Relaxed point defects in Na3Pd4Ge4 (I-43m)

Each is one defect in a periodic cell, named by the atoms that it adds and removes. Nearby atoms may have rearranged, and its site needn't be the most stable one. Unless it was free, the lattice is the bulk crystal's, which may come from another functional.

One interstitial H atom (Ge4HNa3Pd4), relaxed in r2SCAN with the lattice free:
12
Lattice="3.7962 3.7835 -3.7517 3.9253 3.7797 3.8758 3.8536 -3.8376 -3.7486" pbc="T T T"
Pd 8.68 0.958 -6.376
Ge 6.245 1.347 -6.028
Na 3.935 -0.054 -3.586
Na 7.696 3.757 -3.553
Pd 10.494 2.72 -2.567
Ge 5.173 2.293 -2.324
H 6.863 2.59 -1.463
Ge 1.46 1.343 -1.303
Ge 6.248 6.126 -1.257
Pd 6.722 1.006 -0.95
Pd 8.728 6.505 -0.882
Na 3.916 3.764 0.112
